Relaxed point defects in La3Al5O12 (Ia-3d)

Each is one defect in a periodic cell, named by the atoms that it adds and removes. Nearby atoms may have rearranged, and its site needn't be the most stable one. Unless it was free, the lattice is the bulk crystal's, which may come from another functional.

One interstitial Cd atom (Al20CdLa12O48, charge +2), loosely relaxed in r2SCAN:
81
Lattice="6.2002 6.2002 -6.2002 6.2002 6.2002 6.2002 6.2002 -6.2002 -6.2002" pbc="T T T"
O 12.008 0.465 -10.672
O 13.691 2.549 -8.903
Cd 11.179 1.048 -8.681
O 9.223 1.566 -8.501
Al 12.499 3.213 -7.751
O 8.642 3.704 -7.419
O 8.032 -0.434 -6.748
O 11.951 1.81 -6.71
O 6.77 -4.314 -6.644
O 12.97 4.438 -6.61
Al 9.352 -1.51 -6.263
La 15.373 4.637 -6.309
Al 9.325 4.726 -6.171
La 9.209 1.616 -6.129
O 10.656 -0.355 -5.776
O 6.788 1.753 -5.831
O 14.217 6.668 -5.662
O 8.05 5.863 -5.633
O 5.67 4.339 -5.533
O 8.794 -2.624 -4.953
O 14.91 2.637 -4.957
O 9.914 3.571 -4.925
La 6.265 -3.006 -4.693
Al 6.363 2.911 -4.637
La 12.382 3.152 -4.645
O 6.609 -0.548 -4.381
O 11.999 5.671 -4.389
O 12.832 0.603 -4.304
Al 5.125 5.036 -3.941
O 15.819 4.831 -3.844
O 9.787 7.513 -3.671
O 8.877 1.263 -3.649
O 7.594 3.579 -3.568
O 4.989 2.683 -3.536
La 4.654 0.01 -3.087
Al 7.744 -0.003 -3.113
La 10.829 0.025 -3.072
Al 9.364 3.108 -3.083
Al 15.431 3.081 -3.123
La 7.892 6.192 -3.141
Al 10.907 6.232 -3.107
La 14.004 6.214 -3.123
O 11.133 2.542 -2.682
O 13.658 3.66 -2.704
O 4.939 -2.601 -2.643
O 8.843 -1.283 -2.561
O 2.702 1.303 -2.544
O 9.784 4.944 -2.542
O 5.829 5.252 -2.297
O 6.63 0.56 -1.837
O 12.012 6.778 -1.834
Al 12.397 3.133 -1.573
La 12.379 9.309 -1.558
La 6.325 3.033 -1.518
O 8.819 2.675 -1.257
O 3.656 3.553 -1.34
O 9.853 8.87 -1.301
O 4.407 -0.378 -0.559
O 8.011 6.592 -0.557
O 10.593 0.388 -0.542
O 11.837 4.395 -0.447
Al 12.475 0.122 -0.077
Al 12.413 6.178 -0.055
Al 6.196 0.054 0.029
Al 9.343 1.55 0.046
La 3.146 1.611 -0.021
La 9.333 4.631 0.021
Al 9.305 7.742 -0.017
Al 6.312 6.221 0.206
O 5.631 1.867 0.436
O 6.748 4.425 0.411
O 10.59 6.635 0.545
O 9.863 2.666 1.354
Al 6.132 3.178 1.537
O 8.87 4.987 2.548
O 7.375 2.692 2.661
O 4.888 3.742 2.679
Al 3.126 3.119 3.06
Al 9.126 3.237 3.139
Al 7.757 6.239 3.155
O 6.616 5.676 4.408

One interstitial Cd atom (Al20CdLa12O48), loosely relaxed in r2SCAN:
81
Lattice="6.2002 6.2002 -6.2002 6.2002 6.2002 6.2002 6.2002 -6.2002 -6.2002" pbc="T T T"
Cd 11.164 0.962 -10.374
O 13.697 2.596 -8.888
Al 10.632 -0.889 -8.634
O 9.821 0.756 -8.508
Al 12.381 3.113 -7.791
O 9.95 -2.286 -7.564
O 8.793 3.59 -7.543
O 7.965 -0.364 -6.669
O 12.918 4.441 -6.692
O 6.797 -4.289 -6.649
O 11.867 1.901 -6.598
La 9.305 1.615 -6.192
Al 9.323 4.716 -6.244
La 15.475 4.682 -6.236
Al 9.308 -1.404 -6.131
O 6.694 1.97 -5.761
O 8.032 5.841 -5.707
O 14.202 6.672 -5.672
O 10.565 -0.325 -5.53
O 8.824 -2.62 -4.952
O 14.879 2.634 -5.007
O 9.917 3.602 -4.991
La 6.445 -2.778 -4.701
La 12.369 3.198 -4.685
Al 6.116 3.373 -4.586
O 6.65 -0.416 -4.369
O 12.848 0.665 -4.369
O 11.946 5.722 -4.412
O 15.629 4.792 -3.783
O 8.962 1.276 -3.673
O 9.671 7.505 -3.703
O 7.656 3.512 -3.594
O 4.835 2.45 -3.547
O 5.695 4.772 -3.525
O 13.73 8.787 -3.498
Al 15.387 3.035 -3.263
La 10.863 0.002 -3.134
La 4.684 0.131 -3.118
Al 7.793 0.086 -3.091
Al 9.356 3.122 -3.142
La 7.619 6.124 -3.07
La 13.933 6.24 -3.109
Al 10.807 6.258 -3.134
Al 9.329 9.283 -3.079
O 4.896 -2.581 -2.761
O 11.112 2.582 -2.7
O 13.639 3.639 -2.678
O 8.865 -1.254 -2.58
O 9.72 4.966 -2.575
O 2.666 1.358 -2.509
O 11.943 6.816 -1.851
O 6.668 0.626 -1.828
Al 12.361 3.143 -1.573
La 6.345 3.16 -1.591
O 5.896 5.655 -1.454
La 12.406 9.32 -1.543
O 8.77 2.732 -1.308
O 9.873 8.905 -1.299
O 4.374 -0.341 -0.606
O 10.559 0.522 -0.588
O 11.824 4.448 -0.467
O 8.081 6.645 -0.546
Al 9.235 1.601 -0.057
La 9.348 4.711 -0.056
Al 6.196 0.054 -0.029
La 3.141 1.614 -0.022
Al 12.381 6.358 -0.013
Al 9.332 7.771 -0.046
Al 6.295 6.28 0.123
O 11.812 10.705 0.204
O 5.638 1.884 0.392
O 6.858 4.392 0.535
O 10.604 6.669 0.539
O 9.745 2.689 1.296
Al 6.228 3.115 1.557
O 8.901 5.07 2.496
O 4.936 3.645 2.673
Al 9.234 3.369 3.038
Al 7.774 6.314 3.061
O 6.68 5.72 4.298
Al 6.282 6.265 6.001

One interstitial Cd atom (Al20CdLa12O48, charge +1, atomic moments summing to 0.7 μB), loosely relaxed in r2SCAN:
81
Lattice="6.2002 6.2002 -6.2002 6.2002 6.2002 6.2002 6.2002 -6.2002 -6.2002" pbc="T T T"
O 12.015 0.463 -10.811
Al 11.289 -1.071 -10.275
O 13.759 2.677 -8.879
Cd 11.204 0.951 -8.551
O 9.242 1.56 -8.484
Al 12.45 3.173 -7.752
O 8.647 3.707 -7.403
O 8.038 -0.431 -6.752
O 6.794 -4.299 -6.669
O 12.95 4.437 -6.623
O 11.937 1.867 -6.549
Al 9.356 -1.505 -6.269
La 15.344 4.62 -6.349
Al 9.329 4.742 -6.162
La 9.203 1.63 -6.106
O 10.668 -0.348 -5.797
O 6.782 1.732 -5.827
O 8.052 5.876 -5.653
O 14.221 6.664 -5.654
O 5.61 4.245 -5.539
O 8.81 -2.61 -4.958
O 14.909 2.624 -4.962
O 9.916 3.597 -4.911
La 6.202 -3.088 -4.638
Al 6.308 2.863 -4.612
La 12.383 3.197 -4.622
O 6.622 -0.564 -4.376
O 11.998 5.693 -4.381
O 12.846 0.613 -4.265
O 15.808 4.809 -3.891
O 9.777 7.527 -3.669
O 8.898 1.256 -3.649
O 7.592 3.521 -3.597
O 4.957 2.5 -3.523
Al 9.342 -3.054 -3.151
La 4.661 0 -3.087
Al 7.754 -0.009 -3.118
La 10.841 0.043 -3.064
Al 9.351 3.127 -3.084
Al 15.458 3.059 -3.131
La 7.823 6.245 -3.131
Al 10.886 6.24 -3.103
La 14.026 6.219 -3.116
O 11.131 2.576 -2.665
O 13.677 3.674 -2.687
O 4.898 -2.479 -2.611
O 8.893 -1.251 -2.567
O 2.689 1.295 -2.522
O 9.749 4.966 -2.533
O 5.788 5.099 -2.465
O 6.654 0.549 -1.83
O 12.016 6.757 -1.836
La 6.307 3.028 -1.554
Al 12.41 3.159 -1.561
La 12.382 9.288 -1.55
O 8.815 2.678 -1.256
O 3.656 3.559 -1.347
O 9.886 8.86 -1.298
O 10.584 0.385 -0.582
O 7.996 6.611 -0.551
O 4.411 -0.358 -0.539
O 11.837 4.383 -0.413
Al 12.508 0.163 -0.139
Al 6.199 0.059 0.025
Al 9.341 1.542 0.034
La 3.159 1.629 -0.017
La 9.33 4.644 0.016
Al 12.42 6.155 -0.039
Al 9.316 7.736 -0.019
Al 6.325 6.265 0.258
O 5.646 1.878 0.44
O 6.747 4.449 0.406
O 10.587 6.616 0.529
O 9.858 2.66 1.343
Al 6.154 3.19 1.536
O 8.861 4.978 2.541
O 7.395 2.695 2.662
O 4.909 3.75 2.679
Al 9.159 3.238 3.165
Al 7.77 6.228 3.167
O 6.625 5.654 4.406
